Relaxed structures: R-3c InF3(01-12) on P63/mmc MoSe2(0001)

2 cells of InF3(01-12) on 6 of MoSe2(0001), with [01-1-1] along [1-100]; the film is strained by −0.2% and −2.3% in the plane and +0.9% along its normal. The learned potential PET-MAD placed the film on the substrate, for up to three pairs of terminations. DFT then relaxed up to 6 Å on each side of the interface, with the rest of the substrate held and the rest of the film rigid, and the same atoms of each slab alone.

The interface (60 F, 20 In, 24 Mo and 48 Se atoms), relaxed in r2SCAN+rVV10:
152
Lattice="0 5.733 0 -9.9299 0 0 0 0 57.6" pbc="T T F"
Se -8.27 0.955 6.633
Se -4.96 0.955 6.633
Se -1.65 0.955 6.633
Se -9.925 3.822 6.633
Se -6.615 3.822 6.633
Se -3.305 3.822 6.633
Mo -9.927 1.91 8.288
Mo -6.617 1.91 8.288
Mo -3.307 1.91 8.288
Mo -8.272 4.777 8.288
Mo -4.962 4.777 8.288
Mo -1.652 4.777 8.288
Se -8.273 0.954 9.937
Se -4.963 0.954 9.937
Se -1.653 0.954 9.937
Se -9.928 3.821 9.937
Se -6.617 3.821 9.937
Se -3.308 3.821 9.937
Se -6.62 1.911 13.222
Se -3.31 1.911 13.222
Se 0 1.911 13.222
Se -8.275 4.777 13.222
Se -4.965 4.777 13.222
Se -1.655 4.777 13.222
Mo -8.275 0.956 14.881
Mo -4.965 0.956 14.881
Mo -1.655 0.956 14.881
Mo -6.62 3.822 14.881
Mo -3.31 3.822 14.881
Mo 0 3.822 14.881
Se -6.62 1.911 16.54
Se -3.31 1.911 16.54
Se 0 1.911 16.54
Se -8.275 4.777 16.54
Se -4.965 4.777 16.54
Se -1.655 4.777 16.54
Se -8.275 0.956 19.785
Se -4.965 0.956 19.785
Se -1.655 0.956 19.785
Se -6.62 3.822 19.785
Se -3.31 3.822 19.785
Se 0 3.822 19.785
Mo -6.62 1.911 21.444
Mo -3.31 1.911 21.444
Mo 0 1.911 21.444
Mo -8.275 4.777 21.444
Mo -4.965 4.777 21.444
Mo -1.655 4.777 21.444
Se -8.275 0.956 23.103
Se -4.965 0.956 23.103
Se -1.655 0.956 23.103
Se -6.62 3.822 23.103
Se -3.31 3.822 23.103
Se 0 3.822 23.103
Se -6.711 1.835 26.399
Se -3.396 1.839 26.403
Se -0.09 1.837 26.408
Se -8.369 4.705 26.404
Se -5.053 4.704 26.399
Se -1.743 4.702 26.406
Mo -8.364 0.88 28.064
Mo -5.054 0.884 28.055
Mo -1.748 0.878 28.063
Mo -6.714 3.746 28.054
Mo -3.401 3.747 28.062
Mo -0.09 3.747 28.066
Se -6.707 1.837 29.711
Se -3.404 1.837 29.724
Se -0.097 1.829 29.712
Se -8.363 4.702 29.725
Se -5.068 4.702 29.698
Se -1.747 4.699 29.72
F -8.562 1.974 32.412
F -3.832 4.86 32.413
F -5.923 2.104 32.997
F -6.487 4.955 32.962
F -1.062 2.55 33.052
F -1.445 5.407 33.082
In -4.948 0.406 33.711
In -9.859 0.899 33.718
In -7.489 3.281 33.703
In -2.588 3.752 33.723
F -8.971 4.738 33.846
F -3.451 1.843 33.878
F -8.4 1.823 34.882
F -4.104 4.631 34.868
F -5.753 0.983 35.547
F -0.87 0.869 35.579
F -1.717 3.721 35.61
F -6.774 3.875 35.567
F -8.359 0.134 36.926
F -4.236 3 36.934
F -3.32 0.206 36.998
F -9.273 3.073 37.004
In -5.057 1.194 37.509
In -0.101 1.206 37.497
In -7.539 4.062 37.507
In -2.565 4.072 37.496
F -6.718 2.271 38.112
F -1.753 2.271 38.112
F -5.878 5.137 38.114
F -0.913 5.137 38.114
F -9.264 1.517 39.406
F -4.299 1.517 39.406
F -8.299 4.382 39.406
F -3.333 4.382 39.406
F -6.722 0.767 40.703
F -1.757 0.767 40.703
F -5.874 3.633 40.704
F -0.909 3.633 40.704
In -5.056 1.828 41.317
In -0.091 1.828 41.317
In -7.539 4.696 41.314
In -2.574 4.696 41.314
F -9.2 0.028 41.932
F -4.235 0.028 41.932
F -8.36 2.894 41.933
F -3.395 2.894 41.933
F -5.816 2.139 43.225
F -0.851 2.139 43.225
F -6.781 5.008 43.226
F -1.816 5.008 43.226
F -8.356 1.39 44.523
F -3.391 1.39 44.523
F -9.205 4.257 44.523
F -4.24 4.257 44.523
In -5.056 2.453 45.134
In -0.091 2.453 45.134
In -7.538 5.318 45.136
In -2.573 5.318 45.136
F -6.707 3.522 45.75
F -1.742 3.522 45.75
F -5.865 0.648 45.751
F -0.9 0.648 45.751
F -9.138 2.735 46.974
F -4.173 2.735 46.974
F -8.231 5.605 47.107
F -3.267 5.605 47.107
F -6.755 2.016 48.382
F -1.79 2.016 48.382
F -5.912 4.73 48.353
F -0.947 4.73 48.353
In -5.008 2.979 48.83
In -0.043 2.979 48.83
In -7.529 0.147 49.075
In -2.564 0.147 49.075
F -9.268 1.226 49.538
F -4.303 1.226 49.538
F -8.473 4.066 49.66
F -3.508 4.066 49.66
F -6.682 0.399 50.812
F -1.717 0.399 50.812

The strained slab of R-3c InF3(01-12) alone (60 F and 20 In atoms), relaxed in r2SCAN+rVV10:
80
Lattice="0 5.733 0 -9.9299 0 0 0 0 32" pbc="T T F"
F -8.767 2.014 6.8
F -4.026 4.878 6.801
F -6.133 2.1 7.367
F -6.658 4.968 7.367
F -1.238 2.589 7.471
F -1.622 5.455 7.47
In -5.123 0.434 8.098
In -0.102 0.935 8.12
In -7.667 3.301 8.097
In -2.758 3.802 8.12
F -3.647 1.901 8.225
F -9.142 4.769 8.224
F -8.553 1.838 9.277
F -4.237 4.704 9.278
F -5.876 1.034 9.95
F -6.913 3.901 9.949
F -1.006 0.891 9.993
F -1.852 3.755 9.993
F -8.457 0.167 11.325
F -4.332 3.034 11.325
F -3.417 0.241 11.402
F -9.373 3.109 11.402
In -5.152 1.23 11.906
In -0.197 1.24 11.898
In -7.636 4.096 11.906
In -2.662 4.106 11.897
F -6.814 2.304 12.511
F -1.849 2.304 12.511
F -5.974 5.171 12.513
F -1.009 5.171 12.513
F -9.36 1.551 13.805
F -4.395 1.551 13.805
F -8.395 4.416 13.805
F -3.43 4.416 13.805
F -6.819 0.801 15.102
F -1.854 0.801 15.102
F -5.97 3.666 15.103
F -1.005 3.666 15.103
In -5.152 1.862 15.716
In -0.187 1.862 15.716
In -7.635 4.73 15.713
In -2.67 4.73 15.713
F -9.297 0.062 16.331
F -4.332 0.062 16.331
F -8.457 2.928 16.332
F -3.492 2.928 16.332
F -5.913 2.173 17.625
F -0.948 2.173 17.625
F -6.878 5.041 17.625
F -1.913 5.041 17.625
F -8.453 1.423 18.922
F -3.488 1.423 18.922
F -9.301 4.291 18.922
F -4.336 4.291 18.922
In -5.153 2.487 19.533
In -0.188 2.487 19.533
In -7.635 5.352 19.535
In -2.67 5.352 19.535
F -6.803 3.555 20.148
F -1.838 3.555 20.148
F -5.962 0.682 20.15
F -0.997 0.682 20.15
F -9.235 2.768 21.373
F -4.27 2.768 21.373
F -8.328 5.639 21.506
F -3.363 5.639 21.506
F -6.852 2.05 22.782
F -1.887 2.05 22.782
F -6.008 4.763 22.752
F -1.044 4.763 22.752
In -5.105 3.013 23.229
In -0.14 3.013 23.229
In -7.625 0.18 23.474
In -2.661 0.18 23.474
F -9.365 1.259 23.937
F -4.4 1.259 23.937
F -8.57 4.1 24.059
F -3.605 4.1 24.059
F -6.779 0.433 25.211
F -1.813 0.433 25.211
